Relaxed structures from a DFT study of an adlayer of acac on Cu(111)

They can include metastable forms and reference structures, such as a clean host or a free molecule. Learned potentials proposed many of the starting structures, and made any amorphous part.

A slab (C25Cu64H35O10), relaxed in rev-vdW-DF2 with the first 32 atoms held:
134
Lattice="10.2041 0 0 -5.102 8.837 0 0 0 27.5" pbc="T T F"
Cu 1.276 0.736 6
Cu 3.826 0.736 6
Cu 6.378 0.736 6
Cu 8.929 0.736 6
Cu 0 2.946 6
Cu 2.551 2.946 6
Cu 5.102 2.946 6
Cu 7.653 2.946 6
Cu -1.276 5.155 6
Cu 1.275 5.155 6
Cu 3.826 5.155 6
Cu 6.378 5.155 6
Cu -2.551 7.364 6
Cu 0 7.364 6
Cu 2.551 7.364 6
Cu 5.102 7.364 6
Cu 0 0 8.083
Cu 2.551 0 8.083
Cu 5.102 0 8.083
Cu 7.653 0 8.083
Cu -1.276 2.209 8.083
Cu 1.275 2.209 8.083
Cu 3.826 2.209 8.083
Cu 6.378 2.209 8.083
Cu -2.551 4.418 8.083
Cu 0 4.418 8.083
Cu 2.551 4.418 8.083
Cu 5.102 4.418 8.083
Cu -3.827 6.628 8.083
Cu -1.276 6.628 8.083
Cu 1.276 6.628 8.083
Cu 3.826 6.628 8.083
Cu 2.544 1.483 10.121
Cu 5.09 1.472 10.122
Cu 7.635 1.507 10.14
Cu -2.561 5.892 10.132
Cu 5.088 5.897 10.149
Cu -3.838 8.125 10.121
Cu 3.784 8.112 10.147
Cu -0.003 1.501 10.167
Cu 1.24 3.686 10.16
Cu 3.824 3.714 10.158
Cu 6.393 3.684 10.168
Cu -0.016 5.912 10.165
Cu 2.576 5.896 10.196
Cu -1.264 8.099 10.193
Cu 1.266 8.057 10.218
Cu -1.291 3.658 10.261
Cu 6.373 0.741 12.123
Cu 8.895 0.789 12.141
Cu 2.539 3.046 12.126
Cu -2.563 7.419 12.142
Cu 5.018 7.466 12.112
Cu 1.234 0.76 12.175
Cu 3.849 0.757 12.166
Cu 5.113 2.927 12.158
Cu 6.36 5.08 12.151
Cu -1.275 5.171 12.179
Cu 1.253 5.168 12.152
Cu 3.866 5.141 12.337
Cu 2.539 7.333 12.316
Cu -0.008 2.948 12.395
Cu 7.618 2.951 12.446
Cu -0.036 7.378 12.432
O 6.189 6.594 13.479
O 2.647 1.67 13.582
H -1.984 5.821 13.851
H 6.547 0.753 13.958
H 1.117 5.543 14.078
O 3.164 7.126 14.173
O 4.524 4.369 14.338
H 8.334 0.652 14.368
O 0.094 2.675 14.432
O 7.299 3.203 14.404
O -0.08 7.473 14.447
H -0.688 4.723 14.472
H 0.908 0.076 14.744
H 2.443 4.481 14.654
H -2.525 8.264 14.716
H 4.559 0.414 14.841
C 7.321 0.856 14.763
H 4.953 2.147 14.843
C -1.404 5.511 14.753
C 6.134 6.84 14.79
C 2.914 1.754 14.879
C 1.792 5.322 14.929
C 2.61 6.541 15.199
C -3.52 8.147 15.166
C 4.277 1.388 15.267
C 7.256 2.248 15.281
C -0.715 6.717 15.296
H -2.124 5.057 15.44
H 7.059 0.088 15.493
C 4.846 4.827 15.485
C 0.66 2.6 15.566
C 5.619 5.988 15.712
C 1.976 2.131 15.802
H 1.165 5.045 15.782
H -3.472 8.289 16.248
H 4.424 1.328 16.348
C 2.76 6.896 16.531
O 4.3 8.717 16.544
H -0.834 3.787 16.587
C 7.128 2.321 16.671
H 3.242 4.012 16.658
C 4.322 4.166 16.737
H 5.746 6.292 16.747
C -0.859 6.871 16.675
H 2.291 2.092 16.844
C -0.067 3.041 16.8
H 4.792 3.184 16.865
H 6.985 1.345 17.124
H -1.536 6.136 17.106
H -0.555 2.144 17.22
H 2.179 6.29 17.228
C 3.58 7.909 17.151
O 7.356 4.589 17.399
O 0.551 8.646 17.455
H 0.638 3.429 17.551
C 7.122 3.386 17.627
H 4.546 4.774 17.619
C -0.337 7.795 17.64
C 3.528 7.943 18.67
C -0.976 7.704 19.023
H 2.522 8.263 18.985
H 6.129 2.12 19.109
C 6.843 2.955 19.06
H 3.707 6.945 19.101
H -1.84 8.39 19.055
H 4.277 8.649 19.052
H -1.35 6.696 19.252
H 7.786 2.605 19.515
H 6.484 3.814 19.641
H -0.259 8.033 19.787

A slab (C25Cu64H35O10), relaxed in rev-vdW-DF2 with the first 32 atoms held:
134
Lattice="10.2041 0 0 -5.102 8.837 0 0 0 27.5" pbc="T T F"
Cu 1.276 0.736 6
Cu 3.826 0.736 6
Cu 6.378 0.736 6
Cu 8.929 0.736 6
Cu 0 2.946 6
Cu 2.551 2.946 6
Cu 5.102 2.946 6
Cu 7.653 2.946 6
Cu -1.276 5.155 6
Cu 1.275 5.155 6
Cu 3.826 5.155 6
Cu 6.378 5.155 6
Cu -2.551 7.364 6
Cu 0 7.364 6
Cu 2.551 7.364 6
Cu 5.102 7.364 6
Cu 0 0 8.083
Cu 2.551 0 8.083
Cu 5.102 0 8.083
Cu 7.653 0 8.083
Cu -1.276 2.209 8.083
Cu 1.275 2.209 8.083
Cu 3.826 2.209 8.083
Cu 6.378 2.209 8.083
Cu -2.551 4.418 8.083
Cu 0 4.418 8.083
Cu 2.551 4.418 8.083
Cu 5.102 4.418 8.083
Cu -3.827 6.628 8.083
Cu -1.276 6.628 8.083
Cu 1.276 6.628 8.083
Cu 3.826 6.628 8.083
Cu 5.1 1.472 10.103
Cu -2.579 5.902 10.123
Cu -0.009 5.91 10.143
Cu -1.274 8.095 10.143
Cu -0.019 1.455 10.208
Cu 2.522 1.504 10.175
Cu 7.669 1.476 10.21
Cu -1.296 3.663 10.16
Cu 1.281 3.67 10.152
Cu 3.796 3.688 10.175
Cu 6.397 3.673 10.162
Cu 2.56 5.909 10.155
Cu 5.084 5.91 10.156
Cu -3.853 8.117 10.152
Cu 1.257 8.085 10.183
Cu 3.826 8.117 10.202
Cu 6.334 0.741 12.143
Cu 3.831 0.756 12.115
Cu 5.106 2.924 12.124
Cu -1.298 5.144 12.093
Cu 1.268 5.157 12.12
Cu -2.539 7.37 12.118
Cu 1.293 0.814 12.244
Cu 0.006 2.954 12.17
Cu 3.804 5.123 12.216
Cu 6.367 5.107 12.156
Cu 2.515 7.328 12.21
Cu 5.113 7.364 12.247
Cu 8.946 0.763 12.381
Cu 7.635 2.912 12.406
Cu 2.594 2.956 12.424
Cu -0.049 7.357 12.351
O -3.576 8.255 13.707
O 5.233 5.835 13.819
O 3.268 8.165 13.849
H -1.092 4.941 13.937
H -2.539 6.028 13.94
H 6.315 0.652 14.047
H 0.249 2.901 14.149
H 0.833 4.639 14.088
H 5.097 2.03 14.254
O -0.36 7.526 14.308
O 7.718 2.884 14.383
O 2.891 2.972 14.407
C -1.74 5.598 14.566
H 1.382 6.533 14.62
C 5.873 1.405 14.747
C 0.669 3.752 14.738
H 2.92 5.649 14.654
C -3.463 8.112 15.009
C 5.463 5.962 15.099
C -0.899 6.682 15.146
C 3.037 7.724 15.081
H 3.311 0.579 15.183
C 6.976 2.276 15.249
C 2.327 6.428 15.16
C 1.988 3.335 15.273
H -2.173 4.913 15.296
O -0.324 1.21 15.354
H 5.391 0.811 15.529
H -0.078 3.968 15.508
H 4.508 4.071 15.454
C -4.044 7.031 15.663
C 2.432 0.268 15.756
H 1.812 1.16 15.907
C 5.003 4.878 16.002
H 2.125 6.114 16.188
C 3.427 8.34 16.241
C 9.432 0.61 16.344
H 5.859 4.451 16.547
C -0.771 6.644 16.525
C 7.059 2.362 16.644
C 2.102 3.401 16.659
H -3.887 6.976 16.741
H -2.354 8.726 16.732
H 4.315 5.284 16.76
H -1.302 5.815 16.99
H 6.3 1.78 17.157
O 4.108 2.238 17.193
O -1.307 3.803 17.169
H 1.226 3.827 17.155
H 3.096 7.874 17.168
O 0.683 8.426 17.168
C 3.133 2.913 17.543
C 7.905 3.126 17.509
C -0.008 7.439 17.452
C -0.249 0.895 17.741
H 0.189 1.896 17.793
H 0.532 0.153 17.978
H 9.161 0.782 18.494
C -0.093 6.978 18.903
C 7.512 3.107 18.98
C 2.924 3.232 19.02
H -0.065 5.881 18.982
H 6.817 3.944 19.168
H 2.723 4.304 19.173
H 6.992 2.182 19.264
H -1.055 7.31 19.332
H 2.046 2.685 19.402
H 0.718 7.434 19.484
H 3.81 2.929 19.59
H -1.802 3.263 19.605

A slab (C25Cu64H35O10), relaxed in rev-vdW-DF2 with the first 32 atoms held:
134
Lattice="10.2041 0 0 -5.102 8.837 0 0 0 27.5" pbc="T T F"
Cu 1.276 0.736 6
Cu 3.826 0.736 6
Cu 6.378 0.736 6
Cu 8.929 0.736 6
Cu 0 2.946 6
Cu 2.551 2.946 6
Cu 5.102 2.946 6
Cu 7.653 2.946 6
Cu -1.276 5.155 6
Cu 1.275 5.155 6
Cu 3.826 5.155 6
Cu 6.378 5.155 6
Cu -2.551 7.364 6
Cu 0 7.364 6
Cu 2.551 7.364 6
Cu 5.102 7.364 6
Cu 0 0 8.083
Cu 2.551 0 8.083
Cu 5.102 0 8.083
Cu 7.653 0 8.083
Cu -1.276 2.209 8.083
Cu 1.275 2.209 8.083
Cu 3.826 2.209 8.083
Cu 6.378 2.209 8.083
Cu -2.551 4.418 8.083
Cu 0 4.418 8.083
Cu 2.551 4.418 8.083
Cu 5.102 4.418 8.083
Cu -3.827 6.628 8.083
Cu -1.276 6.628 8.083
Cu 1.276 6.628 8.083
Cu 3.826 6.628 8.083
Cu 5.112 1.47 10.107
Cu -2.576 5.9 10.119
Cu -0.008 5.904 10.143
Cu -3.852 8.121 10.142
Cu -1.271 8.092 10.14
Cu -0.022 1.445 10.207
Cu 2.53 1.505 10.174
Cu 7.678 1.467 10.215
Cu -1.294 3.652 10.153
Cu 1.285 3.668 10.152
Cu 3.801 3.69 10.18
Cu 6.402 3.671 10.165
Cu 2.564 5.91 10.16
Cu 5.086 5.914 10.159
Cu 1.259 8.082 10.182
Cu 3.819 8.125 10.204
Cu 6.366 0.735 12.144
Cu 3.841 0.755 12.112
Cu 5.116 2.92 12.128
Cu -1.298 5.132 12.087
Cu 1.272 5.147 12.122
Cu -2.543 7.364 12.107
Cu 1.282 0.816 12.228
Cu -0.002 2.931 12.157
Cu 3.814 5.129 12.226
Cu 6.363 5.111 12.154
Cu 2.514 7.329 12.208
Cu 5.089 7.416 12.218
Cu -0.046 7.349 12.346
Cu 7.653 2.885 12.383
Cu 2.596 2.958 12.43
Cu 9.125 0.94 13.212
O -3.541 8.256 13.699
O 5.201 5.892 13.815
H -1.112 4.936 13.94
H -2.559 6.02 13.93
O 3.11 8.133 13.908
H 6.21 0.68 14.068
H 0.867 4.715 14.098
H 0.253 3.009 14.164
H 5.054 2.1 14.267
O -0.348 7.507 14.302
O 7.702 2.869 14.378
O 2.89 2.998 14.419
C -1.761 5.597 14.562
H 2.856 5.652 14.735
C 5.81 1.455 14.765
C 0.693 3.839 14.76
H 1.306 6.499 14.877
C -3.447 8.125 15.003
C 5.45 5.997 15.092
C -0.923 6.685 15.14
H 3.344 0.56 15.179
O -0.383 1.22 15.174
C 2.97 7.712 15.154
C 6.938 2.295 15.26
C 2.001 3.386 15.289
H -2.195 4.918 15.298
C 2.303 6.411 15.309
H -0.041 4.081 15.534
H 4.473 4.117 15.452
H 5.312 0.89 15.557
C 2.442 0.295 15.739
C -4.043 7.058 15.66
H 1.846 1.209 15.833
C 5.01 4.902 15.992
C 9.416 0.648 16.229
C 3.431 8.384 16.253
H 2.225 6.099 16.353
H 5.886 4.445 16.479
C -0.822 6.677 16.522
C 7.033 2.394 16.648
C 2.119 3.448 16.675
H -3.886 7 16.738
H -2.379 8.788 16.738
H 4.376 5.302 16.798
H -1.38 5.873 16.997
O 0.697 8.413 17.142
H 6.271 1.822 17.17
O 4.087 2.233 17.241
O -1.331 3.839 17.165
H 1.261 3.915 17.166
H 3.172 7.969 17.225
C -0.047 7.471 17.441
H 0.25 2.024 17.536
C 7.889 3.153 17.508
C -0.183 1.022 17.561
C 3.128 2.941 17.571
H 0.611 0.296 17.802
H 9.266 0.95 18.356
C -0.186 7.059 18.903
C 7.509 3.114 18.983
C 2.919 3.295 19.04
H -0.148 5.965 19.016
H 6.744 3.887 19.172
H 2.857 4.388 19.176
H 7.069 2.15 19.275
H -1.168 7.389 19.284
H 1.965 2.879 19.403
H 0.598 7.541 19.5
H 3.744 2.892 19.638
H -1.817 3.346 19.601
